Relaxed structures: C2/m Ga2O3(100) on P-42m AgIn5Se8(001)

4 cells of Ga2O3(100) on 2 of AgIn5Se8(001), with [010] along [010]; the film is strained by +0.0% and −4.4% in the plane and +2.5% along its normal. The learned potential PET-MAD placed the film on the substrate, for up to three pairs of terminations. DFT then relaxed up to 6 Å on each side of the interface, with the rest of the substrate held and the rest of the film rigid, and the same atoms of each slab alone.

The interface (4 Ag, 64 Ga, 20 In, 96 O and 32 Se atoms), relaxed in r2SCAN+rVV10:
216
Lattice="0 5.8092 0 -11.6184 0 0 0 0 60.48" pbc="T T F"
Ag -0.003 0.003 7.109
Se -7.252 1.457 7.247
Se -4.375 4.37 7.242
Se -1.731 1.735 7.306
Se -9.887 4.085 7.305
In -5.807 2.91 8.748
In -8.605 0.021 8.804
In -3.013 5.795 8.801
In -11.617 2.909 8.851
Se -10.284 1.287 10.48
Se -4.516 1.35 10.501
Se -7.105 4.465 10.503
Se -1.339 4.527 10.479
In -8.714 2.905 11.813
In -2.905 2.905 11.813
Se -7.115 1.306 13.12
Se -1.306 1.306 13.12
Se -10.313 4.504 13.12
Se -4.504 4.504 13.12
In -8.714 0 14.801
In -2.905 0 14.801
In -5.809 2.905 14.801
In 0 2.905 14.801
Se -10.017 1.601 16.316
Se -4.208 1.601 16.316
Se -7.41 4.208 16.316
Se -1.601 4.208 16.316
Ag -5.809 0 17.68
Ag 0 0 17.68
Se -7.41 1.601 19.043
Se -1.601 1.601 19.043
Se -10.017 4.208 19.043
Se -4.208 4.208 19.043
In -8.714 0 20.558
In -2.905 0 20.558
In -5.809 2.905 20.558
In 0 2.905 20.558
Se -10.313 1.306 22.239
Se -4.504 1.306 22.239
Se -7.115 4.504 22.239
Se -1.306 4.504 22.239
In -8.714 2.905 23.546
In -2.905 2.905 23.546
Se -7.151 1.275 24.88
Se -1.303 1.338 24.859
Se -10.335 4.452 24.862
Se -4.497 4.521 24.86
In -5.8 2.891 26.497
In -2.855 5.806 26.539
In -8.832 0.029 26.555
In -11.605 2.878 26.624
Se -4.092 1.727 28.04
Se -7.555 4.067 27.997
Se -10.203 1.417 28.143
Se -1.463 4.363 28.072
Ag -5.792 5.777 28.44
O -6.14 2.839 30.914
O -0.327 2.842 30.911
O -8.68 5.755 30.946
O -6.122 5.756 30.914
O -2.89 5.763 30.921
O -0.332 5.764 30.946
O -8.693 2.844 30.977
O -2.883 2.844 30.957
Ga -1.602 4.303 31.134
Ga -7.429 1.403 31.225
Ga -1.601 1.399 31.201
Ga -7.425 4.289 31.186
Ga -10.339 2.847 31.841
Ga -4.516 2.846 31.837
Ga -10.326 5.755 31.834
Ga -4.493 5.755 31.856
O -10.33 1.394 32.959
O -4.533 1.398 32.962
O -10.332 4.303 32.954
O -4.536 4.298 32.956
O -7.373 1.392 33.108
O -1.579 1.399 33.095
O -7.374 4.303 33.09
O -1.581 4.303 33.066
Ga -7.418 2.854 34.181
Ga -1.611 2.86 34.164
Ga -7.418 5.747 34.188
Ga -1.606 5.746 34.163
Ga -10.25 1.396 34.913
Ga -4.433 1.397 34.919
Ga -10.251 4.3 34.912
Ga -4.436 4.3 34.917
O -9.015 2.849 35.048
O -3.203 2.851 35.047
O -3.203 5.751 35.041
O -5.823 2.848 35.122
O -0.017 2.849 35.115
O -9.016 5.752 35.051
O -5.821 5.751 35.124
O -0.016 5.751 35.117
O -10.443 1.403 36.969
O -4.633 1.403 36.969
O -10.443 4.308 36.969
O -4.633 4.308 36.969
O -7.282 1.38 37.058
O -1.473 1.38 37.058
O -7.282 4.285 37.058
O -1.473 4.285 37.058
Ga -6.038 2.833 37.154
Ga -0.229 2.833 37.154
Ga -6.038 5.738 37.154
Ga -0.229 5.738 37.154
Ga -8.87 1.395 37.973
Ga -3.061 1.395 37.973
Ga -8.87 4.3 37.973
Ga -3.061 4.3 37.973
O -8.908 2.847 39.076
O -5.907 2.84 39.099
O -3.099 2.847 39.076
O -0.098 2.84 39.099
O -5.907 5.745 39.099
O -0.098 5.745 39.099
O -8.908 5.752 39.076
O -3.099 5.752 39.076
Ga -5.944 1.388 40.201
Ga -0.134 1.388 40.201
Ga -5.944 4.293 40.201
Ga -0.134 4.293 40.201
Ga -8.777 2.854 41.02
Ga -2.968 2.854 41.02
Ga -8.777 5.759 41.02
Ga -2.968 5.759 41.02
O -7.532 1.404 41.116
O -1.722 1.404 41.116
O -7.532 4.308 41.116
O -1.722 4.308 41.116
O -10.181 1.381 41.206
O -4.372 1.381 41.206
O -10.181 4.285 41.206
O -4.372 4.285 41.206
O -8.984 2.856 43.062
O -3.175 2.856 43.062
O -8.984 5.76 43.062
O -3.175 5.76 43.062
Ga -10.389 1.381 43.247
Ga -4.58 1.381 43.247
O -5.824 2.832 43.151
O -0.015 2.832 43.151
Ga -10.389 4.286 43.247
Ga -4.58 4.286 43.247
O -5.824 5.737 43.151
O -0.015 5.737 43.151
Ga -7.412 2.847 44.066
Ga -1.603 2.847 44.066
Ga -7.412 5.752 44.066
Ga -1.603 5.752 44.066
O -10.258 1.388 45.192
O -7.449 1.395 45.169
O -4.449 1.388 45.192
O -1.64 1.395 45.169
O -10.258 4.292 45.192
O -7.449 4.3 45.169
O -4.449 4.292 45.192
O -1.64 4.3 45.169
Ga -10.295 2.84 46.295
Ga -4.485 2.84 46.295
Ga -10.295 5.745 46.295
Ga -4.485 5.745 46.295
Ga -7.319 1.402 47.114
Ga -1.509 1.402 47.114
Ga -7.319 4.307 47.114
Ga -1.509 4.307 47.114
O -6.074 2.856 47.21
O -0.264 2.856 47.21
O -6.074 5.761 47.21
O -0.264 5.761 47.21
O -8.723 2.833 47.299
O -2.914 2.833 47.299
O -8.723 5.738 47.299
O -2.914 5.738 47.299
O -7.529 1.392 49.144
O -1.72 1.392 49.144
O -7.529 4.296 49.144
O -1.72 4.296 49.144
O -10.144 1.39 49.21
O -4.335 1.39 49.21
O -10.144 4.294 49.21
O -4.335 4.294 49.21
Ga -8.913 2.842 49.367
Ga -3.104 2.842 49.367
Ga -8.913 5.747 49.367
Ga -3.104 5.747 49.367
Ga -5.933 1.39 50.079
Ga -0.123 1.39 50.079
Ga -5.933 4.295 50.079
Ga -0.123 4.295 50.079
O -5.969 2.842 51.162
O -0.16 2.842 51.162
O -5.969 5.747 51.162
O -0.16 5.747 51.162
O -8.826 2.839 51.324
O -3.017 2.839 51.324
O -8.826 5.744 51.324
O -3.017 5.744 51.324
Ga -8.834 1.387 52.45
Ga -3.024 1.387 52.45
Ga -8.834 4.292 52.45
Ga -3.024 4.292 52.45
Ga -5.937 2.84 53.06
Ga -0.127 2.84 53.06
Ga -5.937 5.745 53.06
Ga -0.127 5.745 53.06
O -10.472 1.388 53.338
O -4.663 1.388 53.338
O -10.472 4.293 53.338
O -4.663 4.293 53.338
O -7.205 1.387 53.357
O -1.396 1.387 53.357
O -7.205 4.292 53.357
O -1.396 4.292 53.357

The strained slab of C2/m Ga2O3(100) alone (64 Ga and 96 O atoms), relaxed in r2SCAN+rVV10:
160
Lattice="0 5.8092 0 -11.6184 0 0 0 0 35.84" pbc="T T F"
O -8.693 2.849 6.727
O -6.149 2.849 6.707
O -2.885 2.849 6.727
O -0.339 2.849 6.706
O -8.694 5.753 6.728
O -6.149 5.753 6.707
O -2.884 5.753 6.727
O -0.34 5.753 6.707
Ga -7.419 1.396 6.992
Ga -1.61 1.397 6.992
Ga -7.419 4.301 6.992
Ga -1.61 4.301 6.992
Ga -10.331 2.848 7.614
Ga -4.523 2.848 7.614
Ga -10.332 5.753 7.614
Ga -4.522 5.753 7.614
O -10.342 1.396 8.736
O -4.533 1.396 8.736
O -10.342 4.301 8.736
O -4.533 4.301 8.736
O -7.39 1.397 8.889
O -1.581 1.397 8.889
O -7.39 4.302 8.889
O -1.58 4.302 8.889
Ga -7.425 2.85 9.971
Ga -1.616 2.85 9.97
Ga -7.425 5.754 9.971
Ga -1.616 5.754 9.971
Ga -10.254 1.396 10.695
Ga -4.444 1.396 10.695
Ga -10.254 4.301 10.695
Ga -4.444 4.301 10.695
O -9.022 2.849 10.837
O -3.213 2.849 10.837
O -9.022 5.754 10.837
O -3.213 5.754 10.837
O -5.828 2.848 10.908
O -0.019 2.848 10.908
O -5.828 5.753 10.908
O -0.019 5.753 10.908
O -10.445 1.404 12.756
O -7.284 1.38 12.845
O -4.636 1.404 12.756
O -1.475 1.38 12.845
O -10.445 4.308 12.756
O -7.284 4.285 12.845
O -4.636 4.308 12.756
O -1.475 4.285 12.845
Ga -6.04 2.834 12.941
Ga -0.231 2.834 12.941
Ga -6.04 5.738 12.941
Ga -0.231 5.738 12.941
Ga -8.873 1.395 13.76
Ga -3.063 1.395 13.76
Ga -8.873 4.3 13.76
Ga -3.063 4.3 13.76
O -8.91 2.848 14.863
O -5.909 2.84 14.886
O -3.101 2.848 14.863
O -0.1 2.84 14.886
O -5.909 5.745 14.886
O -0.1 5.745 14.886
O -8.91 5.752 14.863
O -3.101 5.752 14.863
Ga -5.946 1.388 15.989
Ga -0.137 1.388 15.989
Ga -5.946 4.293 15.989
Ga -0.137 4.293 15.989
Ga -8.779 2.855 16.808
Ga -2.97 2.855 16.808
Ga -8.779 5.759 16.808
Ga -2.97 5.759 16.808
O -7.534 1.404 16.904
O -1.725 1.404 16.904
O -7.534 4.309 16.904
O -1.725 4.309 16.904
O -10.184 1.381 16.993
O -4.374 1.381 16.993
O -10.184 4.286 16.993
O -4.374 4.286 16.993
O -8.987 2.856 18.849
O -3.178 2.856 18.849
O -8.987 5.761 18.849
O -3.178 5.761 18.849
O -5.826 2.833 18.938
O -0.017 2.833 18.938
O -5.826 5.737 18.938
O -0.017 5.737 18.938
Ga -10.391 1.381 19.034
Ga -4.582 1.381 19.034
Ga -10.391 4.286 19.034
Ga -4.582 4.286 19.034
Ga -7.414 2.848 19.853
Ga -1.605 2.848 19.853
Ga -7.414 5.752 19.853
Ga -1.605 5.752 19.853
O -10.26 1.388 20.979
O -7.452 1.395 20.956
O -4.451 1.388 20.979
O -1.643 1.395 20.956
O -10.26 4.293 20.979
O -7.452 4.3 20.956
O -4.451 4.293 20.979
O -1.643 4.3 20.956
Ga -10.297 2.841 22.082
Ga -4.488 2.841 22.082
Ga -10.297 5.745 22.082
Ga -4.488 5.745 22.082
Ga -7.321 1.403 22.901
Ga -1.512 1.403 22.901
Ga -7.321 4.307 22.901
Ga -1.512 4.307 22.901
O -6.076 2.856 22.997
O -0.267 2.856 22.997
O -6.076 5.761 22.997
O -0.267 5.761 22.997
O -8.725 2.833 23.086
O -2.916 2.833 23.086
O -8.725 5.738 23.086
O -2.916 5.738 23.086
O -7.532 1.392 24.932
O -1.723 1.392 24.932
O -7.532 4.296 24.932
O -1.723 4.296 24.932
O -10.147 1.39 24.997
O -4.338 1.39 24.997
O -10.147 4.295 24.997
O -4.338 4.295 24.997
Ga -8.916 2.843 25.154
Ga -3.107 2.843 25.154
Ga -8.916 5.747 25.154
Ga -3.107 5.747 25.154
Ga -5.935 1.39 25.866
Ga -0.126 1.39 25.866
Ga -5.935 4.295 25.866
Ga -0.126 4.295 25.866
O -5.971 2.842 26.95
O -0.162 2.842 26.95
O -5.971 5.747 26.95
O -0.162 5.747 26.95
O -8.828 2.84 27.111
O -3.019 2.84 27.111
O -8.828 5.744 27.111
O -3.019 5.744 27.111
Ga -8.836 1.388 28.237
Ga -3.027 1.388 28.237
Ga -8.836 4.292 28.237
Ga -3.027 4.292 28.237
Ga -5.939 2.841 28.847
Ga -0.13 2.841 28.847
Ga -5.939 5.745 28.847
Ga -0.13 5.745 28.847
O -10.475 1.388 29.125
O -7.208 1.387 29.144
O -4.665 1.388 29.125
O -1.399 1.387 29.144
O -10.475 4.293 29.125
O -7.208 4.292 29.144
O -4.665 4.293 29.125
O -1.399 4.292 29.144
